Relaxed surfaces of PdTi3Zn2 (P4/mmm)

Miller indices refer to the conventional cell with roughly a = 2.8 Å, c = 11.7 Å. A slab's termination, or an adsorbate's site, needn't be the most stable one. Unless it was free, the lattice is the bulk crystal's, which may come from another functional.

A (103) slab (10 Pd, 30 Ti and 20 Zn atoms), relaxed in r2SCAN+rVV10:
60
Lattice="2.8121 0 0 0 28.6477 0 0 0 23.7961" pbc="T T F"
Ti 1.406 5.752 7.324
Zn 0 8.081 7.314
Zn 0 12.92 7.327
Ti 1.406 20.075 7.324
Zn 0 22.405 7.314
Zn 0 27.244 7.327
Ti 1.406 10.495 7.403
Ti 1.406 24.819 7.403
Ti 1.406 1.071 7.455
Pd 0 3.441 7.451
Ti 1.406 15.395 7.455
Pd 0 17.765 7.451
Ti 1.406 4.07 9.614
Zn 0 6.455 9.604
Ti 1.406 8.856 9.585
Zn 0 11.232 9.618
Ti 1.406 13.612 9.59
Ti 1.406 18.394 9.614
Zn 0 20.778 9.604
Ti 1.406 23.18 9.585
Zn 0 25.556 9.618
Ti 1.406 27.936 9.59
Pd 0 1.663 9.678
Pd 0 15.987 9.678
Pd 0 0 11.898
Ti 1.406 2.386 11.934
Zn 0 4.774 11.907
Ti 1.406 7.162 11.898
Zn 0 9.55 11.89
Ti 1.406 11.938 11.862
Pd 0 14.324 11.898
Ti 1.406 16.709 11.934
Zn 0 19.098 11.907
Ti 1.406 21.486 11.898
Zn 0 23.873 11.89
Ti 1.406 26.262 11.862
Pd 0 12.661 14.118
Pd 0 26.984 14.118
Ti 1.406 0.711 14.207
Zn 0 3.092 14.178
Ti 1.406 5.468 14.211
Zn 0 7.869 14.192
Ti 1.406 10.254 14.182
Ti 1.406 15.035 14.207
Zn 0 17.416 14.178
Ti 1.406 19.792 14.211
Zn 0 22.193 14.192
Ti 1.406 24.578 14.182
Pd 0 10.882 16.345
Ti 1.406 13.253 16.342
Pd 0 25.206 16.345
Ti 1.406 27.577 16.342
Ti 1.406 3.828 16.393
Ti 1.406 18.152 16.393
Zn 0 1.403 16.469
Zn 0 6.242 16.482
Ti 1.406 8.572 16.472
Zn 0 15.727 16.469
Zn 0 20.566 16.482
Ti 1.406 22.896 16.472

A (110) slab (12 Pd, 36 Ti and 24 Zn atoms), relaxed in r2SCAN+rVV10:
72
Lattice="3.9769 0 0 0 23.1517 0 0 0 24.6423" pbc="T T F"
Ti 0 1.783 7.334
Ti 0 9.793 7.334
Ti 0 13.359 7.334
Ti 0 21.369 7.334
Pd 1.988 0 7.438
Zn 1.988 3.84 7.426
Ti 0 5.788 7.403
Zn 1.988 7.736 7.426
Pd 1.988 11.576 7.438
Zn 1.988 15.416 7.426
Ti 0 17.364 7.403
Zn 1.988 19.312 7.426
Ti 1.988 1.93 9.321
Zn 0 3.842 9.329
Ti 1.988 5.788 9.323
Zn 0 7.734 9.329
Ti 1.988 9.646 9.321
Ti 1.988 13.505 9.321
Zn 0 15.418 9.329
Ti 1.988 17.364 9.323
Zn 0 19.309 9.329
Ti 1.988 21.222 9.321
Pd 0 0 9.381
Pd 0 11.576 9.381
Pd 1.988 0 11.341
Ti 0 1.941 11.336
Zn 1.988 3.858 11.308
Ti 0 5.788 11.338
Zn 1.988 7.718 11.308
Ti 0 9.634 11.336
Pd 1.988 11.576 11.341
Ti 0 13.517 11.336
Zn 1.988 15.434 11.308
Ti 0 17.364 11.338
Zn 1.988 19.294 11.308
Ti 0 21.21 11.336
Pd 0 0 13.302
Ti 1.988 1.941 13.307
Zn 0 3.858 13.334
Ti 1.988 5.788 13.304
Zn 0 7.718 13.334
Ti 1.988 9.634 13.307
Pd 0 11.576 13.302
Ti 1.988 13.517 13.307
Zn 0 15.434 13.334
Ti 1.988 17.364 13.304
Zn 0 19.294 13.334
Ti 1.988 21.21 13.307
Pd 1.988 0 15.262
Ti 0 1.93 15.321
Zn 1.988 3.842 15.314
Ti 0 5.788 15.319
Zn 1.988 7.734 15.314
Ti 0 9.646 15.321
Pd 1.988 11.576 15.262
Ti 0 13.505 15.321
Zn 1.988 15.418 15.314
Ti 0 17.364 15.319
Zn 1.988 19.309 15.314
Ti 0 21.222 15.321
Pd 0 0 17.205
Zn 0 3.84 17.217
Ti 1.988 5.788 17.24
Zn 0 7.736 17.217
Pd 0 11.576 17.205
Zn 0 15.416 17.217
Ti 1.988 17.364 17.24
Zn 0 19.312 17.217
Ti 1.988 1.783 17.309
Ti 1.988 9.793 17.309
Ti 1.988 13.359 17.309
Ti 1.988 21.369 17.309

A (001) slab (2 Pd, 6 Ti and 4 Zn atoms, net moment 0.7 μB), relaxed in r2SCAN+rVV10 with the first 6 atoms held:
12
Lattice="2.8121 0 0 0 2.8121 0 0 0 35.9198" pbc="T T F"
Ti 1.406 1.406 13.14
Zn 0 0 15.062
Ti 1.406 1.406 16.994
Zn 0 0 18.926
Ti 1.406 1.406 20.848
Pd 0 0 22.782
Zn 0 0 7.429
Ti 1.406 1.406 9.28
Pd 0 0 11.204
Ti 1.406 1.406 24.709
Zn 0 0 26.627
Ti 1.406 1.406 28.512

A (205) slab (10 Pd, 30 Ti and 20 Zn atoms, net moment 0.6 μB), relaxed in r2SCAN+rVV10 with the first 22 atoms held:
60
Lattice="2.8121 0 0 0 27.0869 0 0 0 26.5189" pbc="T T F"
Zn 0 13.19 11.154
Ti 1.406 10.817 11.358
Pd 0 8.434 11.556
Ti 1.406 6.051 11.754
Zn 0 3.679 11.958
Ti 1.406 1.298 12.157
Zn 0 26.004 12.356
Ti 1.406 23.631 12.56
Pd 0 21.248 12.758
Ti 1.406 18.865 12.956
Zn 0 16.492 13.16
Ti 1.406 14.111 13.359
Zn 0 11.73 13.558
Ti 1.406 9.358 13.762
Pd 0 6.975 13.96
Ti 1.406 4.592 14.158
Zn 0 2.219 14.362
Ti 1.406 26.925 14.561
Zn 0 24.544 14.76
Ti 1.406 22.171 14.964
Pd 0 19.788 15.162
Ti 1.406 17.405 15.359
Zn 0 1.828 7.533
Ti 1.406 4.23 7.506
Ti 1.406 26.588 7.712
Pd 0 24.29 8.023
Ti 1.406 21.924 8.236
Zn 0 19.448 8.329
Ti 1.406 17.042 8.623
Zn 0 14.624 8.728
Ti 1.406 12.301 8.934
Pd 0 10.019 9.229
Ti 1.406 7.634 9.388
Zn 0 5.256 9.55
Ti 1.406 2.826 9.713
Zn 0 0.414 9.921
Ti 1.406 25.111 10.121
Pd 0 22.703 10.389
Ti 1.406 20.33 10.525
Zn 0 17.962 10.772
Ti 1.406 15.585 10.924
Zn 0 15.022 15.58
Ti 1.406 12.629 15.798
Zn 0 10.253 15.946
Ti 1.406 7.886 16.193
Pd 0 5.511 16.336
Ti 1.406 3.122 16.604
Zn 0 0.757 16.731
Ti 1.406 25.462 16.92
Zn 0 23.089 17.217
Ti 1.406 20.574 17.293
Pd 0 18.195 17.486
Ti 1.406 15.912 17.793
Zn 0 13.587 17.997
Ti 1.406 11.167 18.096
Zn 0 8.759 18.393
Ti 1.406 6.283 18.486
Pd 0 3.895 18.712
Ti 1.406 1.565 18.975
Zn 0 26.3 19.092

A (207) slab (10 Pd, 30 Ti and 20 Zn atoms, net moment 0.2 μB), relaxed in r2SCAN+rVV10 with the first 22 atoms held:
60
Lattice="2.8121 0 0 0 30.389 0 0 0 25.2318" pbc="T T F"
Ti 1.406 20.718 10.737
Pd 0 23.103 10.919
Ti 1.406 25.487 11.101
Zn 0 27.862 11.274
Ti 1.406 30.245 11.455
Zn 0 2.238 11.635
Ti 1.406 4.613 11.809
Pd 0 6.997 11.99
Ti 1.406 9.382 12.172
Zn 0 11.757 12.346
Ti 1.406 14.139 12.526
Zn 0 16.522 12.706
Ti 1.406 18.897 12.88
Pd 0 21.281 13.061
Ti 1.406 23.665 13.243
Zn 0 26.04 13.417
Ti 1.406 28.423 13.597
Zn 0 0.417 13.777
Ti 1.406 2.792 13.951
Pd 0 5.176 14.133
Ti 1.406 7.56 14.314
Zn 0 9.935 14.488
Zn 0 6.088 7.444
Ti 1.406 8.487 7.59
Pd 0 10.802 7.809
Ti 1.406 13.094 7.858
Zn 0 15.405 8.029
Ti 1.406 17.794 8.318
Zn 0 20.207 8.419
Ti 1.406 22.653 8.687
Pd 0 25.032 8.873
Ti 1.406 27.331 8.947
Zn 0 29.644 9.126
Ti 1.406 1.638 9.383
Zn 0 4.06 9.411
Ti 1.406 6.436 9.695
Pd 0 8.778 9.841
Ti 1.406 11.205 10.028
Zn 0 13.59 10.19
Ti 1.406 15.983 10.355
Zn 0 18.349 10.586
Ti 1.406 12.297 14.699
Zn 0 14.689 14.864
Ti 1.406 17.067 15.042
Pd 0 19.486 15.177
Ti 1.406 21.85 15.42
Zn 0 24.242 15.507
Ti 1.406 26.596 15.755
Zn 0 29.016 15.92
Ti 1.406 0.947 16.107
Pd 0 3.247 16.179
Ti 1.406 5.632 16.365
Zn 0 8.082 16.637
Ti 1.406 10.499 16.749
Zn 0 12.897 17.026
Ti 1.406 15.22 17.189
Pd 0 17.534 17.25
Ti 1.406 19.895 17.424
Ti 1.406 24.693 17.744
Zn 0 22.332 17.752

A (207) slab (10 Pd, 30 Ti and 20 Zn atoms, net moment 0.7 μB), relaxed in r2SCAN+rVV10 with the first 22 atoms held:
60
Lattice="2.8121 0 0 0 30.389 0 0 0 25.2382" pbc="T T F"
Pd 0 21.281 10.745
Ti 1.406 23.665 10.927
Zn 0 26.04 11.101
Ti 1.406 28.423 11.281
Zn 0 0.417 11.461
Ti 1.406 2.792 11.635
Pd 0 5.176 11.816
Ti 1.406 7.56 11.998
Zn 0 9.935 12.172
Ti 1.406 12.318 12.352
Zn 0 14.7 12.532
Ti 1.406 17.075 12.706
Pd 0 19.46 12.888
Ti 1.406 21.844 13.069
Zn 0 24.219 13.243
Ti 1.406 26.601 13.423
Zn 0 28.984 13.603
Ti 1.406 0.97 13.777
Pd 0 3.354 13.959
Ti 1.406 5.739 14.14
Zn 0 8.114 14.314
Ti 1.406 10.496 14.494
Ti 1.406 6.762 7.465
Pd 0 9.037 7.654
Ti 1.406 11.328 7.693
Zn 0 13.626 7.855
Ti 1.406 16.004 8.144
Zn 0 18.413 8.223
Ti 1.406 20.853 8.502
Pd 0 23.218 8.699
Ti 1.406 25.508 8.767
Zn 0 27.808 8.958
Ti 1.406 30.179 9.207
Zn 0 2.165 9.339
Ti 1.406 4.584 9.462
Pd 0 6.932 9.668
Ti 1.406 9.403 9.869
Zn 0 11.789 10.017
Ti 1.406 14.19 10.182
Zn 0 16.551 10.411
Ti 1.406 18.923 10.539
Zn 0 12.876 14.686
Ti 1.406 15.247 14.876
Pd 0 17.655 14.998
Ti 1.406 20.01 15.235
Zn 0 22.386 15.375
Ti 1.406 24.766 15.552
Zn 0 27.172 15.815
Ti 1.406 29.517 15.931
Pd 0 1.428 16.006
Ti 1.406 3.81 16.193
Zn 0 6.266 16.464
Ti 1.406 8.689 16.564
Zn 0 11.08 16.83
Ti 1.406 13.399 17.018
Pd 0 15.711 17.082
Ti 1.406 18.075 17.25
Zn 0 20.518 17.546
Ti 1.406 22.924 17.647
Zn 0 25.289 17.791

A (205) slab (10 Pd, 30 Ti and 20 Zn atoms), relaxed in r2SCAN+rVV10 with the first 22 atoms held:
60
Lattice="2.8121 0 0 0 27.0869 0 0 0 26.5137" pbc="T T F"
Pd 0 0 11.153
Ti 1.406 24.704 11.351
Zn 0 22.331 11.555
Ti 1.406 19.95 11.754
Zn 0 17.569 11.953
Ti 1.406 15.197 12.157
Pd 0 12.814 12.355
Ti 1.406 10.431 12.553
Zn 0 8.058 12.757
Ti 1.406 5.677 12.956
Zn 0 3.296 13.155
Ti 1.406 0.923 13.359
Pd 0 25.627 13.557
Ti 1.406 23.244 13.755
Zn 0 20.872 13.959
Ti 1.406 18.491 14.158
Zn 0 16.109 14.357
Ti 1.406 13.737 14.561
Pd 0 11.354 14.759
Ti 1.406 8.971 14.956
Zn 0 6.598 15.16
Ti 1.406 4.217 15.359
Ti 1.406 18.193 7.399
Pd 0 15.87 7.623
Ti 1.406 13.494 7.832
Zn 0 11.021 7.916
Ti 1.406 8.621 8.216
Zn 0 6.204 8.32
Ti 1.406 3.876 8.514
Pd 0 1.578 8.806
Ti 1.406 26.281 9.027
Zn 0 23.798 9.15
Ti 1.406 21.378 9.375
Zn 0 19.053 9.557
Ti 1.406 16.663 9.707
Pd 0 14.271 9.987
Ti 1.406 11.903 10.111
Zn 0 9.538 10.367
Ti 1.406 7.165 10.517
Zn 0 4.774 10.728
Ti 1.406 2.395 10.916
Zn 0 1.836 15.536
Ti 1.406 26.553 15.788
Pd 0 24.177 15.926
Ti 1.406 21.772 16.194
Zn 0 19.385 16.386
Ti 1.406 16.984 16.592
Zn 0 14.594 16.721
Ti 1.406 12.133 16.944
Pd 0 9.787 17.111
Ti 1.406 7.495 17.366
Zn 0 5.169 17.567
Ti 1.406 2.761 17.68
Zn 0 0.355 17.981
Ti 1.406 24.962 18.077
Pd 0 22.589 18.293
Ti 1.406 20.286 18.598
Zn 0 17.954 18.785
Ti 1.406 15.54 18.888
Zn 0 13.144 19.034

A (104) slab (12 Pd, 36 Ti and 24 Zn atoms), relaxed in r2SCAN+rVV10:
72
Lattice="2.8121 0 0 0 32.2818 0 0 0 26.8007" pbc="T T F"
Ti 1.406 27.346 7.496
Zn 0 29.699 7.627
Zn 0 13.651 7.82
Ti 1.406 16.023 8.103
Ti 1.406 32.084 8.166
Pd 0 2.12 8.533
Pd 0 18.298 8.496
Ti 1.406 4.407 8.691
Ti 1.406 20.571 8.652
Zn 0 6.699 8.991
Zn 0 22.863 8.955
Ti 1.406 25.256 9.287
Ti 1.406 9.061 9.434
Zn 0 11.475 9.592
Zn 0 27.568 9.769
Ti 1.406 29.947 9.991
Ti 1.406 13.808 10.097
Pd 0 -0.002 10.445
Pd 0 16.115 10.376
Ti 1.406 18.528 10.736
Ti 1.406 2.39 10.768
Zn 0 4.751 11.042
Zn 0 20.889 11.014
Ti 1.406 7.123 11.349
Ti 1.406 23.248 11.311
Zn 0 9.454 11.741
Zn 0 25.616 11.668
Ti 1.406 11.815 12.004
Ti 1.406 27.984 12.073
Pd 0 14.19 12.434
Pd 0 30.314 12.384
Ti 1.406 16.555 12.733
Ti 1.406 0.42 12.791
Zn 0 2.761 13.133
Zn 0 18.919 13.079
Ti 1.406 5.114 13.422
Ti 1.406 21.289 13.379
Zn 0 7.485 13.722
Zn 0 23.642 13.667
Ti 1.406 25.983 14.008
Ti 1.406 9.848 14.069
Pd 0 12.213 14.368
Pd 0 28.37 14.416
Ti 1.406 30.7 14.727
Ti 1.406 14.588 14.799
Zn 0 0.787 15.132
Zn 0 16.949 15.06
Ti 1.406 3.155 15.488
Ti 1.406 19.279 15.452
Zn 0 5.514 15.787
Zn 0 21.652 15.758
Ti 1.406 24.013 16.032
Ti 1.406 7.875 16.065
Pd 0 10.288 16.426
Pd 0 26.404 16.355
Ti 1.406 12.595 16.706
Ti 1.406 28.737 16.809
Zn 0 31.116 17.031
Zn 0 14.928 17.211
Ti 1.406 17.342 17.367
Ti 1.406 1.146 17.513
Zn 0 3.54 17.845
Zn 0 19.704 17.81
Ti 1.406 5.832 18.149
Ti 1.406 21.996 18.11
Pd 0 8.104 18.304
Pd 0 24.282 18.266
Ti 1.406 26.6 18.634
Ti 1.406 10.378 18.699
Zn 0 12.751 18.983
Zn 0 28.986 19.173
Ti 1.406 31.338 19.304

A (102) slab (10 Pd, 30 Ti and 20 Zn atoms), relaxed in r2SCAN+rVV10:
60
Lattice="2.8121 0 0 0 25.7397 0 0 0 27.3469" pbc="T T F"
Ti 1.406 19.928 7.468
Zn 0 17.532 7.716
Zn 0 4.866 7.919
Ti 1.406 15.223 8.098
Ti 1.406 2.516 8.239
Pd 0 12.955 8.623
Pd 0 0.204 8.681
Ti 1.406 10.625 9.081
Ti 1.406 23.56 9.079
Zn 0 8.108 9.35
Zn 0 21.177 9.4
Ti 1.406 18.748 9.789
Ti 1.406 5.831 10.015
Zn 0 16.346 10.21
Zn 0 3.488 10.419
Ti 1.406 13.967 10.627
Ti 1.406 1.137 10.722
Pd 0 11.596 11.154
Pd 0 24.534 11.178
Ti 1.406 9.248 11.496
Ti 1.406 22.188 11.534
Zn 0 19.828 11.937
Zn 0 6.947 12.071
Ti 1.406 17.459 12.344
Ti 1.406 4.606 12.508
Zn 0 15.094 12.732
Zn 0 2.242 12.873
Ti 1.406 12.749 13.226
Ti 1.406 25.64 13.303
Pd 0 10.412 13.674
Pd 0 23.282 13.673
Ti 1.406 20.924 14.043
Ti 1.406 8.076 14.121
Zn 0 18.582 14.473
Zn 0 5.73 14.615
Ti 1.406 16.218 14.839
Ti 1.406 3.365 15.003
Zn 0 13.878 15.276
Zn 0 0.996 15.41
Ti 1.406 24.376 15.812
Ti 1.406 11.576 15.851
Pd 0 9.228 16.193
Pd 0 22.029 16.168
Ti 1.406 19.687 16.625
Ti 1.406 6.857 16.72
Zn 0 17.336 16.927
Zn 0 4.478 17.137
Ti 1.406 14.993 17.332
Ti 1.406 2.075 17.557
Zn 0 25.386 17.946
Zn 0 12.716 17.997
Ti 1.406 10.199 18.266
Ti 1.406 23.004 18.268
Pd 0 7.869 18.724
Pd 0 20.62 18.665
Ti 1.406 18.308 19.107
Ti 1.406 5.601 19.248
Zn 0 15.958 19.428
Zn 0 3.291 19.63
Ti 1.406 0.896 19.879

A (104) slab (12 Pd, 36 Ti and 24 Zn atoms, net moment 0.6 μB), relaxed in r2SCAN+rVV10 with the first 32 atoms held:
72
Lattice="2.8121 0 0 0 32.2818 0 0 0 28.4796" pbc="T T F"
Ti 1.406 11.814 11.715
Ti 1.406 27.955 11.715
Pd 0 14.181 12.054
Pd 0 30.322 12.054
Ti 1.406 0.407 12.394
Ti 1.406 16.548 12.394
Zn 0 2.765 12.725
Zn 0 18.906 12.725
Ti 1.406 5.131 13.062
Ti 1.406 21.272 13.062
Zn 0 7.496 13.4
Zn 0 23.637 13.4
Ti 1.406 9.854 13.731
Ti 1.406 25.995 13.731
Pd 0 12.221 14.071
Pd 0 28.362 14.071
Ti 1.406 14.588 14.41
Ti 1.406 30.729 14.41
Zn 0 0.806 14.741
Zn 0 16.947 14.741
Ti 1.406 3.171 15.079
Ti 1.406 19.312 15.079
Zn 0 5.536 15.417
Zn 0 21.677 15.417
Ti 1.406 7.895 15.748
Ti 1.406 24.036 15.748
Pd 0 10.262 16.088
Pd 0 26.403 16.088
Ti 1.406 12.629 16.427
Ti 1.406 28.77 16.427
Zn 0 14.987 16.758
Zn 0 31.128 16.758
Zn 0 29.798 7.451
Ti 1.406 32.182 7.744
Pd 0 2.176 8.148
Ti 1.406 4.45 8.325
Zn 0 6.737 8.649
Ti 1.406 9.094 9.109
Zn 0 11.495 9.361
Zn 0 27.682 9.398
Ti 1.406 29.967 9.71
Ti 1.406 13.911 9.796
Pd 0 32.269 10.021
Pd 0 16.261 10.145
Ti 1.406 2.385 10.383
Ti 1.406 18.548 10.361
Zn 0 4.76 10.686
Zn 0 20.837 10.7
Ti 1.406 7.131 11.006
Ti 1.406 23.191 11.112
Zn 0 25.606 11.306
Zn 0 9.467 11.411
Ti 1.406 1.177 17.134
Ti 1.406 17.355 17.077
Zn 0 19.744 17.443
Zn 0 3.55 17.457
Ti 1.406 5.915 17.783
Ti 1.406 22.047 17.78
Pd 0 24.333 18
Pd 0 8.317 18.075
Ti 1.406 26.691 18.346
Ti 1.406 10.645 18.478
Zn 0 13.005 18.711
Zn 0 29.113 18.783
Ti 1.406 15.31 19.11
Ti 1.406 31.517 19.054
Zn 0 1.604 19.494
Ti 1.406 3.905 19.814
Pd 0 6.205 20.012
Ti 1.406 8.534 20.349
Zn 0 10.937 20.845
Ti 1.406 13.292 20.973

A (102) slab (10 Pd, 30 Ti and 20 Zn atoms), relaxed in r2SCAN+rVV10 with the first 24 atoms held:
60
Lattice="2.8121 0 0 0 25.7397 0 0 0 26.9264" pbc="T T F"
Pd 0 9.183 11.144
Pd 0 22.053 11.144
Ti 1.406 6.829 11.564
Ti 1.406 19.699 11.564
Zn 0 4.486 11.988
Zn 0 17.356 11.988
Ti 1.406 2.134 12.409
Ti 1.406 15.004 12.409
Zn 0 12.651 12.829
Zn 0 25.521 12.829
Ti 1.406 10.308 13.254
Ti 1.406 23.178 13.254
Pd 0 7.954 13.673
Pd 0 20.824 13.673
Ti 1.406 5.6 14.093
Ti 1.406 18.47 14.093
Zn 0 3.257 14.518
Zn 0 16.127 14.518
Ti 1.406 0.905 14.938
Ti 1.406 13.775 14.938
Zn 0 11.423 15.359
Zn 0 24.292 15.359
Ti 1.406 9.079 15.783
Ti 1.406 21.949 15.783
Ti 1.406 4.61 7.505
Ti 1.406 17.48 7.505
Zn 0 2.22 7.758
Zn 0 15.09 7.758
Ti 1.406 12.787 8.15
Ti 1.406 25.656 8.15
Pd 0 10.531 8.655
Pd 0 23.401 8.655
Ti 1.406 8.18 9.063
Ti 1.406 21.05 9.063
Zn 0 5.826 9.444
Zn 0 18.695 9.444
Ti 1.406 3.42 9.834
Ti 1.406 16.29 9.834
Zn 0 1.038 10.266
Zn 0 13.908 10.266
Ti 1.406 11.542 10.682
Ti 1.406 24.412 10.682
Pd 0 6.738 16.181
Pd 0 19.608 16.181
Ti 1.406 4.376 16.657
Ti 1.406 17.245 16.657
Zn 0 2.03 17.011
Zn 0 14.899 17.011
Ti 1.406 12.543 17.423
Ti 1.406 25.412 17.423
Zn 0 10.203 17.942
Zn 0 23.073 17.942
Ti 1.406 7.7 18.24
Ti 1.406 20.57 18.24
Pd 0 5.343 18.686
Pd 0 18.213 18.686
Ti 1.406 3.051 19.167
Ti 1.406 15.921 19.167
Zn 0 0.722 19.506
Zn 0 13.592 19.506

A (100) slab (8 Pd, 24 Ti and 16 Zn atoms), relaxed in r2SCAN+rVV10 with the first 24 atoms held:
48
Lattice="2.8121 0 0 0 23.1517 0 0 0 24.5424" pbc="T T F"
Pd 0 0 10.162
Zn 0 3.856 10.162
Zn 0 7.72 10.162
Pd 0 11.576 10.162
Zn 0 15.432 10.162
Zn 0 19.296 10.162
Ti 1.406 1.934 11.568
Ti 1.406 5.788 11.568
Ti 1.406 9.642 11.568
Ti 1.406 13.51 11.568
Ti 1.406 17.364 11.568
Ti 1.406 21.218 11.568
Pd 0 0 12.974
Zn 0 3.856 12.974
Zn 0 7.72 12.974
Pd 0 11.576 12.974
Zn 0 15.432 12.974
Zn 0 19.296 12.974
Ti 1.406 1.934 14.38
Ti 1.406 5.788 14.38
Ti 1.406 9.642 14.38
Ti 1.406 13.51 14.38
Ti 1.406 17.364 14.38
Ti 1.406 21.218 14.38
Pd 0 0 7.382
Zn 0 3.868 7.406
Zn 0 7.707 7.406
Pd 0 11.576 7.382
Zn 0 15.444 7.406
Zn 0 19.283 7.406
Ti 1.406 1.853 8.736
Ti 1.406 9.723 8.736
Ti 1.406 13.429 8.736
Ti 1.406 21.298 8.736
Ti 1.406 5.788 8.781
Ti 1.406 17.364 8.781
Pd 0 0 15.842
Zn 0 3.857 15.782
Zn 0 7.718 15.782
Pd 0 11.576 15.842
Zn 0 15.433 15.782
Zn 0 19.294 15.782
Ti 1.406 5.788 17.042
Ti 1.406 17.364 17.042
Ti 1.406 1.924 17.066
Ti 1.406 9.651 17.066
Ti 1.406 13.5 17.066
Ti 1.406 21.227 17.066

A (209) slab (12 Pd, 36 Ti and 24 Zn atoms, net moment 1.5 μB), relaxed in r2SCAN+rVV10 with the first 42 atoms held:
72
Lattice="2.8121 0 0 0 34.3009 0 0 0 29.4081" pbc="T T F"
Ti 1.406 7.019 11.619
Ti 1.406 18.456 11.622
Ti 1.406 29.883 11.615
Zn 0 9.36 12.095
Zn 0 20.791 12.091
Pd 0 32.226 12.093
Ti 1.406 0.268 12.571
Ti 1.406 11.695 12.564
Ti 1.406 23.132 12.568
Zn 0 2.603 13.04
Pd 0 14.038 13.042
Zn 0 25.473 13.044
Ti 1.406 4.944 13.517
Ti 1.406 16.381 13.52
Ti 1.406 27.808 13.513
Zn 0 7.285 13.993
Zn 0 18.716 13.989
Pd 0 30.151 13.991
Ti 1.406 9.62 14.462
Ti 1.406 21.057 14.466
Ti 1.406 32.494 14.469
Zn 0 0.528 14.938
Pd 0 11.963 14.94
Zn 0 23.398 14.942
Ti 1.406 2.869 15.415
Ti 1.406 14.306 15.418
Ti 1.406 25.733 15.411
Zn 0 5.211 15.891
Zn 0 16.641 15.888
Pd 0 28.076 15.889
Ti 1.406 7.545 16.36
Ti 1.406 18.982 16.364
Ti 1.406 30.419 16.367
Pd 0 9.888 16.838
Zn 0 21.324 16.84
Zn 0 32.754 16.837
Ti 1.406 0.794 17.313
Ti 1.406 12.231 17.316
Ti 1.406 23.658 17.309
Zn 0 3.136 17.789
Zn 0 14.566 17.786
Pd 0 26.001 17.787
Zn 0 31.95 7.476
Ti 1.406 0.018 7.892
Pd 0 2.263 8.433
Ti 1.406 4.518 8.747
Zn 0 6.768 9.233
Zn 0 29.737 9.295
Ti 1.406 32.002 9.734
Ti 1.406 9.087 9.789
Zn 0 11.471 10.196
Pd 0 34.277 10.171
Ti 1.406 2.34 10.681
Ti 1.406 13.867 10.769
Zn 0 4.685 11.124
Pd 0 16.195 11.248
Zn 0 27.614 11.177
Ti 1.406 16.877 18.227
Ti 1.406 28.288 18.17
Ti 1.406 5.466 18.278
Pd 0 7.837 18.71
Zn 0 30.671 18.74
Ti 1.406 33.045 19.144
Ti 1.406 10.132 19.246
Zn 0 12.464 19.624
Zn 0 1.075 19.699
Ti 1.406 3.342 20.172
Ti 1.406 14.734 20.151
Pd 0 5.622 20.522
Ti 1.406 7.928 20.995
Zn 0 10.301 21.626
Ti 1.406 12.639 21.905

A (113) slab (12 Pd, 36 Ti and 24 Zn atoms, net moment 0.1 μB), relaxed in r2SCAN+rVV10:
72
Lattice="3.9769 0 0 0 26.0451 0 0 0 25.3077" pbc="T T F"
Pd 0 1.869 7.425
Zn 1.988 6.161 7.618
Zn 0 19.064 7.578
Ti 1.988 3.439 8.168
Ti 0 16.357 8.303
Ti 1.988 20.865 8.293
Ti 0 25.321 8.31
Ti 0 7.947 8.373
Ti 1.988 12.417 8.434
Pd 1.988 0.839 9.022
Zn 0 5.228 9.085
Zn 1.988 9.665 9.146
Zn 1.988 18.155 9.067
Zn 0 22.601 9.064
Pd 0 13.917 9.216
Ti 0 2.589 9.93
Ti 1.988 24.28 9.924
Ti 0 11.3 10.021
Ti 1.988 15.574 10.007
Ti 0 20.006 10.006
Ti 1.988 7.056 10.059
Zn 1.988 4.348 10.811
Pd 0 26.018 10.822
Zn 0 17.342 10.861
Zn 1.988 21.683 10.872
Zn 0 8.705 10.973
Pd 1.988 12.954 10.983
Ti 1.988 1.707 11.685
Ti 0 23.383 11.721
Ti 0 6.06 11.793
Ti 1.988 10.373 11.843
Ti 0 14.731 11.82
Ti 1.988 19.059 11.777
Zn 0 3.427 12.577
Zn 1.988 16.453 12.648
Pd 1.988 25.132 12.568
Zn 1.988 7.774 12.731
Pd 0 12.114 12.74
Zn 0 20.793 12.66
Ti 0 0.828 13.465
Ti 1.988 5.14 13.514
Ti 0 18.187 13.531
Ti 1.988 22.514 13.488
Ti 0 9.493 13.623
Ti 1.988 13.863 13.586
Zn 1.988 2.496 14.335
Pd 0 24.292 14.325
Zn 0 15.563 14.436
Zn 1.988 19.904 14.447
Zn 0 6.853 14.497
Pd 1.988 11.228 14.486
Ti 0 4.144 15.249
Ti 1.988 17.239 15.302
Ti 0 21.672 15.301
Ti 1.988 25.945 15.287
Ti 1.988 8.612 15.378
Ti 0 12.966 15.384
Pd 1.988 23.328 16.092
Zn 0 1.535 16.162
Zn 1.988 5.973 16.223
Zn 1.988 14.644 16.243
Zn 0 19.091 16.241
Pd 0 10.362 16.286
Ti 1.988 3.253 16.934
Ti 0 24.829 16.873
Ti 1.988 11.924 16.998
Ti 0 16.381 17.015
Ti 1.988 20.889 17.005
Ti 0 7.762 17.139
Zn 0 5.04 17.689
Zn 1.988 18.181 17.729
Pd 1.988 9.332 17.883
